Relaxed structures: P21/m ZrSe3(001) on I-42d CuInSe2(103)

6 cells of ZrSe3(001) on 2 of CuInSe2(103), with [010] along [3-1-1]; the film is strained by +3.7% and −4.7% in the plane and +1.5% along its normal. The learned potential PET-MAD placed the film on the substrate, for up to three pairs of terminations. DFT then relaxed up to 6 Å on each side of the interface, with the rest of the substrate held and the rest of the film rigid, and the same atoms of each slab alone.

The interface (28 Cu, 28 In, 164 Se and 36 Zr atoms), relaxed in r2SCAN+rVV10:
256
Lattice="2.893 10.4423 0 -11.5721 0 0 0 0 64" pbc="T T F"
Se -4.136 6.345 6.936
Se 1.65 6.345 6.936
Se -9.964 2.144 7.76
Se -4.178 2.144 7.76
In -5.3 4.49 7.995
In 0.486 4.49 7.995
Se -7.276 8.426 8.663
Se -1.49 8.426 8.663
In -11.188 0.287 8.989
In -5.402 0.287 8.989
Cu -8.875 6.506 9.035
Cu -3.089 6.506 9.035
Se -7.391 4.542 9.553
Se -1.605 4.542 9.553
Cu -8.807 2.543 9.834
Cu -3.021 2.543 9.834
Se -7.388 0.664 10.544
Se -1.602 0.664 10.544
In -5.801 8.8 10.753
In -0.015 8.8 10.753
Se -4.149 6.852 11.199
Se 1.637 6.852 11.199
In -5.823 4.88 11.605
In -0.037 4.88 11.605
Se -10.126 2.746 11.879
Se -4.34 2.746 11.879
Cu -5.789 0.86 12.355
Cu -0.003 0.86 12.355
Se -7.407 9.291 12.799
Se -1.621 9.291 12.799
Cu -8.679 7.282 13.201
Cu -2.893 7.282 13.201
Se -7.233 5.418 13.7
Se -1.446 5.418 13.7
In -8.679 3.263 14.005
In -2.893 3.263 14.005
Se -7.058 1.254 14.407
Se -1.272 1.254 14.407
In -5.786 9.687 14.809
In 0 9.687 14.809
Se -4.34 7.532 15.115
Se 1.446 7.532 15.115
Cu -5.786 5.668 15.614
Cu 0 5.668 15.614
Se -10.3 3.658 16.016
Se -4.514 3.658 16.016
Cu -5.786 1.649 16.418
Cu 0 1.649 16.418
Se -7.233 10.227 16.918
Se -1.447 10.227 16.918
In -8.679 8.072 17.223
In -2.893 8.072 17.223
Se -7.058 6.063 17.625
Se -1.272 6.063 17.625
In -8.679 4.053 18.027
In -2.893 4.053 18.027
Se -7.233 1.898 18.332
Se -1.446 1.898 18.332
Cu -8.679 0.034 18.831
Cu -2.893 0.034 18.831
Se -4.514 8.467 19.233
Se 1.272 8.467 19.233
Cu -5.786 6.458 19.636
Cu 0 6.458 19.636
Se -10.126 4.593 20.135
Se -4.34 4.593 20.135
In -5.786 2.439 20.44
In 0 2.439 20.44
Se -9.951 0.429 20.842
Se -4.165 0.429 20.842
In -8.679 8.862 21.244
In -2.893 8.862 21.244
Se -7.233 6.707 21.549
Se -1.447 6.707 21.549
Cu -8.679 4.843 22.049
Cu -2.893 4.843 22.049
Se -7.407 2.834 22.451
Se -1.621 2.834 22.451
Cu -8.679 0.824 22.853
Cu -2.893 0.824 22.853
Se -4.34 9.402 23.352
Se 1.446 9.402 23.352
In -5.786 7.248 23.657
In 0 7.248 23.657
Se -9.954 5.245 24.072
Se -4.138 5.269 24.074
In -0.026 3.243 24.485
In -5.783 3.258 24.455
Se -10.146 1.077 24.721
Se -4.363 1.075 24.706
Cu -2.865 9.644 25.271
Cu -8.664 9.66 25.295
Se -7.439 7.602 25.682
Se -1.593 7.636 25.726
Cu -8.905 5.657 26.221
Cu -3.075 5.684 26.216
Se -7.276 3.809 26.497
Se -1.497 3.811 26.556
In -8.714 1.62 26.833
In -2.983 1.629 26.854
In -5.419 7.716 27.301
Se -4.197 10.014 27.267
Se 1.68 10.17 27.339
In 0.41 7.883 27.377
Cu -5.386 3.908 27.901
Cu 0.448 4.016 27.866
Se -4.153 5.836 28.331
Se -9.917 5.962 28.35
Se -4.437 1.996 28.888
Se -9.94 2.288 28.931
Cu -0.23 0.947 29.068
Cu -6.079 0.4 29.219
Se -0.756 1.498 31.379
Se -3.99 10.342 31.409
Se -1.872 5.585 31.522
Se -7.131 7.368 31.494
Se -0.91 9.107 31.504
Se -5.905 3.349 31.599
Se -8.189 3.91 31.602
Se 0.397 4.97 31.611
Se 1.354 8.457 31.587
Se -9.192 0.404 31.709
Se -4.863 6.765 31.679
Se -2.983 2.18 31.824
Zr -0.289 7.042 33.222
Zr -2.221 0.075 33.258
Zr -7.513 1.877 33.251
Zr -1.225 3.572 33.269
Zr -6.567 5.349 33.266
Zr -5.559 8.796 33.264
Se -10.177 2.708 34.149
Se -2.929 7.941 34.145
Se -8.242 9.675 34.147
Se -4.883 0.965 34.157
Se -3.904 4.461 34.168
Se -9.209 6.202 34.154
Se -7.981 0.112 35.266
Se -1.716 1.819 35.278
Se -7.04 3.599 35.279
Se -0.776 5.326 35.267
Se -6.082 7.09 35.283
Se 0.185 8.781 35.262
Zr -10.658 0.974 36.17
Zr -4.39 2.715 36.17
Zr -9.694 4.455 36.17
Zr -3.425 6.196 36.17
Zr -8.729 7.936 36.17
Zr -2.461 9.676 36.17
Se -3.748 0.566 37.84
Se -9.052 2.306 37.84
Se -2.784 4.046 37.84
Se -8.088 5.787 37.84
Se -1.82 7.527 37.84
Se -7.124 9.268 37.84
Se -5.957 1.366 37.883
Se 0.311 3.107 37.883
Se -4.993 4.847 37.883
Se 1.275 6.588 37.883
Se -4.029 8.328 37.883
Se 2.239 10.068 37.883
Se -8.113 0.112 41.133
Se -1.845 1.853 41.133
Se -7.149 3.593 41.133
Se -0.881 5.334 41.133
Se -6.185 7.074 41.133
Se 0.084 8.814 41.133
Se -10.324 0.906 41.179
Se -4.056 2.646 41.179
Se -9.36 4.387 41.179
Se -3.092 6.127 41.179
Se -8.396 7.867 41.179
Se -2.127 9.608 41.179
Zr -3.413 0.506 42.85
Zr -8.717 2.246 42.85
Zr -2.449 3.987 42.85
Zr -7.753 5.727 42.85
Zr -1.485 7.467 42.85
Zr -6.789 9.208 42.85
Se -6.074 1.37 43.761
Se 0.194 3.111 43.761
Se -5.11 4.851 43.761
Se 1.158 6.591 43.761
Se -4.146 8.332 43.761
Se 2.122 10.072 43.761
Se -9.205 0.504 44.859
Se -2.937 2.245 44.859
Se -8.241 3.985 44.859
Se -1.973 5.726 44.859
Se -7.277 7.466 44.859
Se -1.008 9.206 44.859
Zr -0.294 1.371 45.772
Zr -5.598 3.111 45.772
Zr 0.671 4.851 45.772
Zr -4.633 6.592 45.772
Zr 1.635 8.332 45.772
Zr -3.669 10.073 45.772
Se -4.956 0.962 47.443
Se -10.26 2.702 47.443
Se -3.992 4.443 47.443
Se -9.296 6.183 47.443
Se -3.028 7.923 47.443
Se -8.332 9.664 47.443
Se -1.862 0.022 47.486
Se -7.165 1.763 47.486
Se -0.897 3.503 47.486
Se -6.201 5.244 47.486
Se 0.067 6.984 47.486
Se -5.237 8.724 47.486
Se -9.321 0.509 50.736
Se -3.053 2.249 50.736
Se -8.357 3.99 50.736
Se -2.089 5.73 50.736
Se -7.392 7.47 50.736
Se -1.124 9.211 50.736
Se 0.04 1.302 50.781
Se -5.264 3.043 50.781
Se 1.004 4.783 50.781
Se -4.3 6.523 50.781
Se 1.968 8.264 50.781
Se -3.335 10.004 50.781
Zr -4.621 0.902 52.452
Zr -9.925 2.643 52.452
Zr -3.657 4.383 52.452
Zr -8.961 6.123 52.452
Zr -2.693 7.864 52.452
Zr -7.997 9.604 52.452
Se -1.977 0.03 53.369
Se -7.281 1.77 53.369
Se -1.013 3.511 53.369
Se -6.316 5.251 53.369
Se -0.048 6.992 53.369
Se -5.352 8.732 53.369
Se -10.414 0.903 54.452
Se -4.146 2.643 54.452
Se -9.45 4.384 54.452
Se -3.181 6.124 54.452
Se -8.485 7.864 54.452
Se -2.217 9.605 54.452
Zr -7.763 0.032 55.38
Zr -1.495 1.772 55.38
Zr -6.799 3.512 55.38
Zr -0.53 5.253 55.38
Zr -5.834 6.993 55.38
Zr 0.434 8.734 55.38
Se -3.105 0.35 57.056
Se -6.149 1.448 57.054
Se -8.409 2.09 57.056
Se 0.119 3.188 57.054
Se -2.141 3.83 57.056
Se -5.185 4.928 57.054
Se -7.445 5.571 57.056
Se 1.083 6.669 57.054
Se -1.176 7.311 57.056
Se -4.221 8.409 57.054
Se -6.48 9.052 57.056
Se 2.048 10.149 57.054

The strained slab of P21/m ZrSe3(001) alone (108 Se and 36 Zr atoms), relaxed in r2SCAN+rVV10:
144
Lattice="2.893 10.4423 0 -11.5721 0 0 0 0 40.32" pbc="T T F"
Se -9.146 0.412 7.436
Se -0.606 1.544 7.432
Se -2.878 2.152 7.436
Se -5.909 3.284 7.433
Se -8.181 3.892 7.435
Se 0.36 5.025 7.433
Se -1.913 5.633 7.435
Se -4.944 6.765 7.433
Se -7.216 7.373 7.435
Se 1.324 8.506 7.433
Se -0.949 9.114 7.436
Se -3.981 10.246 7.432
Zr -2.222 0.107 9.105
Zr -7.526 1.847 9.105
Zr -1.258 3.588 9.105
Zr -6.561 5.328 9.105
Zr -0.293 7.069 9.104
Zr -5.597 8.809 9.105
Se -4.877 0.978 10.01
Se -10.18 2.718 10.011
Se -3.912 4.458 10.01
Se -9.216 6.199 10.011
Se -2.948 7.939 10.011
Se -8.252 9.68 10.01
Se -8.008 0.108 11.123
Se -1.74 1.848 11.123
Se -7.044 3.588 11.123
Se -0.776 5.329 11.123
Se -6.079 7.069 11.123
Se 0.189 8.81 11.123
Zr -10.665 0.978 12.023
Zr -4.397 2.718 12.023
Zr -9.701 4.459 12.023
Zr -3.432 6.199 12.023
Zr -8.736 7.939 12.023
Zr -2.468 9.68 12.023
Se -3.756 0.569 13.693
Se -5.965 1.37 13.737
Se -9.059 2.309 13.693
Se 0.304 3.11 13.737
Se -2.791 4.05 13.693
Se -5 4.851 13.737
Se -8.095 5.79 13.693
Se 1.268 6.591 13.737
Se -1.827 7.531 13.693
Se -4.036 8.332 13.737
Se -7.131 9.271 13.693
Se 2.232 10.072 13.737
Se -8.12 0.116 16.987
Se -10.332 0.909 17.032
Se -1.852 1.856 16.987
Se -4.063 2.65 17.032
Se -7.156 3.597 16.987
Se -9.367 4.39 17.032
Se -0.888 5.337 16.987
Se -3.099 6.131 17.032
Se -6.192 7.078 16.987
Se -8.403 7.871 17.032
Se 0.076 8.818 16.987
Se -2.135 9.611 17.032
Zr -3.421 0.509 18.703
Zr -8.725 2.25 18.703
Zr -2.456 3.99 18.703
Zr -7.76 5.73 18.703
Zr -1.492 7.471 18.703
Zr -6.796 9.211 18.703
Se -6.082 1.374 19.614
Se 0.187 3.114 19.614
Se -5.117 4.855 19.614
Se 1.151 6.595 19.614
Se -4.153 8.335 19.614
Se 2.115 10.076 19.614
Se -9.213 0.508 20.713
Se -2.944 2.248 20.713
Se -8.248 3.989 20.713
Se -1.98 5.729 20.713
Se -7.284 7.47 20.713
Se -1.016 9.21 20.713
Zr -0.301 1.374 21.626
Zr -5.605 3.115 21.626
Zr 0.663 4.855 21.626
Zr -4.641 6.595 21.626
Zr 1.628 8.336 21.626
Zr -3.676 10.076 21.626
Se -1.869 0.026 23.339
Se -4.963 0.966 23.296
Se -7.173 1.766 23.339
Se -10.267 2.706 23.296
Se -0.904 3.507 23.339
Se -3.999 4.446 23.296
Se -6.208 5.247 23.339
Se -9.303 6.187 23.296
Se 0.06 6.988 23.339
Se -3.035 7.927 23.296
Se -5.244 8.728 23.339
Se -8.339 9.667 23.296
Se -9.328 0.512 26.589
Se 0.033 1.306 26.635
Se -3.06 2.253 26.589
Se -5.271 3.046 26.635
Se -8.364 3.993 26.589
Se 0.997 4.787 26.635
Se -2.096 5.734 26.589
Se -4.307 6.527 26.635
Se -7.4 7.474 26.589
Se 1.961 8.267 26.635
Se -1.131 9.214 26.589
Se -3.342 10.008 26.635
Zr -4.629 0.906 28.306
Zr -9.932 2.646 28.306
Zr -3.664 4.386 28.306
Zr -8.968 6.127 28.306
Zr -2.7 7.867 28.306
Zr -8.004 9.608 28.306
Se -1.984 0.034 29.223
Se -7.288 1.774 29.223
Se -1.02 3.514 29.223
Se -6.324 5.255 29.223
Se -0.056 6.995 29.223
Se -5.359 8.736 29.223
Se -10.421 0.906 30.306
Se -4.153 2.647 30.306
Se -9.457 4.387 30.306
Se -3.188 6.128 30.306
Se -8.492 7.868 30.306
Se -2.224 9.608 30.306
Zr -7.77 0.035 31.234
Zr -1.502 1.776 31.234
Zr -6.806 3.516 31.234
Zr -0.538 5.256 31.234
Zr -5.841 6.997 31.234
Zr 0.427 8.737 31.234
Se -3.112 0.353 32.91
Se -6.157 1.451 32.908
Se -8.416 2.094 32.91
Se 0.112 3.192 32.908
Se -2.148 3.834 32.91
Se -5.192 4.932 32.908
Se -7.452 5.574 32.91
Se 1.076 6.672 32.908
Se -1.184 7.315 32.91
Se -4.228 8.413 32.908
Se -6.487 9.055 32.91
Se 2.04 10.153 32.908

The interface (28 Cu, 28 In, 164 Se and 36 Zr atoms), relaxed in r2SCAN+rVV10:
256
Lattice="2.893 10.4423 0 -11.5721 0 0 0 0 64" pbc="T T F"
Se -7.061 4.413 6.998
Se -1.275 4.413 6.998
Se -7.048 0.731 7.794
Se -1.262 0.731 7.794
Cu -8.579 5.796 7.863
Cu -2.793 5.796 7.863
Cu -8.25 2.751 8.209
Cu -2.464 2.751 8.209
In -5.336 9.316 8.938
In 0.45 9.316 8.938
Se -4.283 6.925 9.114
Se 1.503 6.925 9.114
In -5.892 4.821 9.236
In -0.106 4.821 9.236
Se -10.145 2.701 9.641
Se -4.359 2.701 9.641
Cu -6.027 0.83 9.947
Cu -0.241 0.83 9.947
Se -7.405 9.345 10.506
Se -1.619 9.345 10.506
Cu -8.576 7.281 10.997
Cu -2.79 7.281 10.997
Se -7.207 5.368 11.45
Se -1.421 5.368 11.45
In -8.709 3.25 11.734
In -2.923 3.25 11.734
Se -7.054 1.246 12.12
Se -1.268 1.246 12.12
In -5.786 9.687 12.556
In 0 9.687 12.556
Se -4.34 7.532 12.861
Se 1.446 7.532 12.861
Cu -5.786 5.668 13.361
Cu 0 5.668 13.361
Se -10.3 3.658 13.763
Se -4.514 3.658 13.763
Cu -5.786 1.649 14.165
Cu 0 1.649 14.165
Se -7.233 10.227 14.664
Se -1.447 10.227 14.664
In -8.679 8.072 14.969
In -2.893 8.072 14.969
Se -7.058 6.063 15.371
Se -1.272 6.063 15.371
In -8.679 4.053 15.774
In -2.893 4.053 15.774
Se -7.233 1.898 16.078
Se -1.446 1.898 16.078
Cu -8.679 0.034 16.578
Cu -2.893 0.034 16.578
Se -4.514 8.467 16.98
Se 1.272 8.467 16.98
Cu -5.786 6.458 17.382
Cu 0 6.458 17.382
Se -10.126 4.593 17.881
Se -4.34 4.593 17.881
In -5.786 2.439 18.186
In 0 2.439 18.186
Se -9.951 0.429 18.589
Se -4.165 0.429 18.589
In -8.679 8.862 18.991
In -2.893 8.862 18.991
Se -7.233 6.707 19.296
Se -1.447 6.707 19.296
Cu -8.679 4.843 19.795
Cu -2.893 4.843 19.795
Se -7.407 2.834 20.197
Se -1.621 2.834 20.197
Cu -8.679 0.824 20.6
Cu -2.893 0.824 20.6
Se -4.34 9.402 21.099
Se 1.446 9.402 21.099
In -5.786 7.248 21.404
In 0 7.248 21.404
Se -9.951 5.238 21.806
Se -4.165 5.238 21.806
In -5.786 3.229 22.208
In 0 3.229 22.208
Se -10.126 1.074 22.513
Se -4.34 1.074 22.513
Cu -8.679 9.652 23.013
Cu -2.893 9.652 23.013
Se -7.407 7.643 23.415
Se -1.621 7.643 23.415
Cu -8.694 5.65 23.833
Cu -2.93 5.651 23.86
Se -1.49 3.746 24.313
Se -7.259 3.761 24.304
In -8.716 1.609 24.637
In -2.945 1.595 24.645
Se -4.131 10.078 24.98
Se 1.644 10.067 24.979
In 0.015 8.115 25.429
In -5.807 8.155 25.458
Se 1.275 5.789 25.625
Se -4.495 5.85 25.702
Cu -0.146 3.921 26.324
Cu -5.946 3.974 26.323
Se -10.352 1.94 26.659
Se -4.543 2.024 26.68
Cu -8.661 10.29 27.059
Cu -2.805 10.365 27.057
In -8.387 6.16 27.272
In -2.582 6.368 27.317
Se -7.233 8.419 27.612
Se -1.301 8.554 27.62
In -2.486 2.249 28.307
In -8.379 1.947 28.389
Se -7.116 4.239 28.39
Se -1.216 4.487 28.393
Se -4.466 10.169 28.707
Se -1.506 0.07 28.835
Se -9.295 1.592 31.395
Se -1.177 10.23 31.42
Se -2.979 3.211 31.477
Se 1.093 5.588 31.48
Se -4.244 7.337 31.499
Se -7.357 8.499 31.497
Se -0.005 2.12 31.642
Se -5.247 3.844 31.575
Se -1.971 6.726 31.559
Se -8.205 5.003 31.665
Se 1.94 9.075 31.697
Se -6.313 0.422 31.76
Zr -10.841 0.06 33.231
Zr -4.569 1.791 33.239
Zr -9.894 3.569 33.231
Zr -3.599 5.292 33.206
Zr -2.658 8.781 33.226
Zr -8.909 7.038 33.26
Se -1.935 0.936 34.131
Se -7.244 2.685 34.139
Se -0.966 4.428 34.125
Se -6.255 6.167 34.132
Se -0.006 7.904 34.133
Se -5.321 9.639 34.13
Se -10.36 1.815 35.239
Se -4.091 3.559 35.235
Se -3.14 7.024 35.234
Se -5.057 0.061 35.261
Se -9.414 5.295 35.261
Se -8.43 8.785 35.264
Zr -7.721 0.943 36.146
Zr -1.453 2.683 36.146
Zr -6.756 4.424 36.146
Zr -0.488 6.164 36.146
Zr -5.792 7.905 36.146
Zr 0.476 9.645 36.146
Se -0.811 0.534 37.816
Se -6.115 2.275 37.816
Se 0.153 4.015 37.816
Se -5.151 5.755 37.816
Se 1.117 7.496 37.816
Se -4.187 9.236 37.816
Se -3.02 1.335 37.86
Se -8.324 3.076 37.86
Se -2.056 4.816 37.86
Se -7.36 6.556 37.86
Se -1.092 8.297 37.86
Se -6.395 10.037 37.86
Se -5.176 0.081 41.109
Se -10.48 1.821 41.109
Se -4.212 3.562 41.109
Se -9.516 5.302 41.109
Se -3.248 7.043 41.109
Se -8.551 8.783 41.109
Se -7.387 0.875 41.155
Se -1.119 2.615 41.155
Se -6.423 4.355 41.155
Se -0.155 6.096 41.155
Se -5.459 7.836 41.155
Se 0.81 9.576 41.155
Zr -0.476 0.474 42.826
Zr -5.78 2.215 42.826
Zr 0.488 3.955 42.826
Zr -4.816 5.696 42.826
Zr 1.452 7.436 42.826
Zr -3.852 9.176 42.826
Se -3.137 1.339 43.737
Se -8.441 3.079 43.737
Se -2.173 4.82 43.737
Se -7.477 6.56 43.737
Se -1.209 8.3 43.737
Se -6.513 10.041 43.737
Se -6.268 0.473 44.836
Se 0 2.213 44.836
Se -5.304 3.954 44.836
Se 0.964 5.694 44.836
Se -4.34 7.435 44.836
Se 1.929 9.175 44.836
Zr -8.929 1.339 45.749
Zr -2.661 3.08 45.749
Zr -7.964 4.82 45.749
Zr -1.696 6.561 45.749
Zr -7 8.301 45.749
Zr -0.732 10.041 45.749
Se -2.019 0.931 47.419
Se -7.323 2.671 47.419
Se -1.055 4.411 47.419
Se -6.359 6.152 47.419
Se -0.091 7.892 47.419
Se -5.394 9.633 47.419
Se -4.228 1.731 47.462
Se -9.532 3.472 47.462
Se -3.264 5.212 47.462
Se -8.568 6.953 47.462
Se -2.3 8.693 47.462
Se -7.604 10.433 47.462
Se -6.384 0.477 50.712
Se -0.116 2.218 50.712
Se -5.42 3.958 50.712
Se 0.848 5.699 50.712
Se -4.455 7.439 50.712
Se 1.813 9.179 50.712
Se -8.595 1.271 50.758
Se -2.327 3.011 50.758
Se -7.631 4.752 50.758
Se -1.363 6.492 50.758
Se -6.667 8.232 50.758
Se -0.398 9.973 50.758
Zr -1.684 0.871 52.428
Zr -6.988 2.611 52.428
Zr -0.72 4.352 52.428
Zr -6.024 6.092 52.428
Zr 0.244 7.832 52.428
Zr -5.06 9.573 52.428
Se -4.344 1.739 53.346
Se -9.648 3.479 53.346
Se -3.379 5.22 53.346
Se -8.683 6.96 53.346
Se -2.415 8.701 53.346
Se -7.719 10.441 53.346
Se -7.477 0.872 54.429
Se -1.209 2.612 54.429
Se -6.512 4.352 54.429
Se -0.244 6.093 54.429
Se -5.548 7.833 54.429
Se 0.72 9.573 54.429
Zr -4.826 0 55.356
Zr -10.13 1.741 55.356
Zr -3.862 3.481 55.356
Zr -9.165 5.221 55.356
Zr -2.897 6.962 55.356
Zr -8.201 8.702 55.356
Se -0.168 0.318 57.033
Se -3.212 1.416 57.031
Se -5.472 2.059 57.033
Se -8.516 3.157 57.031
Se 0.796 3.799 57.033
Se -2.248 4.897 57.031
Se -4.508 5.54 57.033
Se -7.552 6.637 57.031
Se 1.761 7.28 57.033
Se -1.284 8.378 57.031
Se -3.543 9.02 57.033
Se -6.588 10.118 57.031
